Computed properties of Ni4Sn3In (Cm)

This crystal was derived from Ni4Sn3Sb (Pmm2; itself a constructed crystal) by rearranging the Sn and Sb atoms into a pattern of space group Imm2, then replacing Sb by In.

PBEsol: plane-wave DFT (VASP), gave the structure
SevenNet-0: machine-learned potential, relaxed for itself

Computing times, on virtual CPUs of a shared Intel Xeon server
Method | k-points | One run
PBEsol (VASP) | 6×6×11 | 3.5 min on 2 CPUs
SevenNet-0 | n/a | under 1 s on 1 CPU
One run is the wall time to compute the 8-atom cell from scratch, at fixed geometry with those k-points, plus any analysis of its bands, orbitals and charges, which differs between methods.

The relaxed crystal lies within 0.1 Å of the higher symmetry Imm2. In a test of crystals so near a higher symmetry, about one in twenty had stopped over 1 meV per atom short of its minimum. The properties listed below are for a state with no moment on Ni. The density of states is a broadened average over interpolated bands, and can be 20% or more from the value at the Fermi level itself.

The crystal is monoclinic (Cm). Its primitive cell in JSON:
{"lattice_angstrom": [[-3.947, -5.0177, -0.0037], [-3.947, 5.0177, -0.0037], [1.9711, 0.0, -3.3945]], "species": ["Ni", "Ni", "Ni", "Ni", "Sn", "Sn", "Sn", "In"], "fractional": [[0.871, 0.1188, 0.9962], [0.3811, 0.6309, 0.0073], [0.6183, 0.3715, 0.9962], [0.1305, 0.8815, 0.0073], [0.8374, 0.8285, 0.3332], [0.3281, 0.3379, 0.3332], [0.4177, 0.9181, 0.6703], [0.9175, 0.4179, 0.6701]]}

Property | PBEsol | SevenNet-0
Formation energy (eV/atom) | −0.254 | −0.225
Volume per atom (Å³) | 16.82 | 17.48
Bulk modulus (GPa) | n/a | 107
Density of states at E_F (states/eV per atom) | 0.49 | n/a

It has no band gap in PBEsol, and the states at the Fermi level are mainly Ni d.

At 0 K, SevenNet-0 finds no imaginary vibration in a supercell of 64 atoms.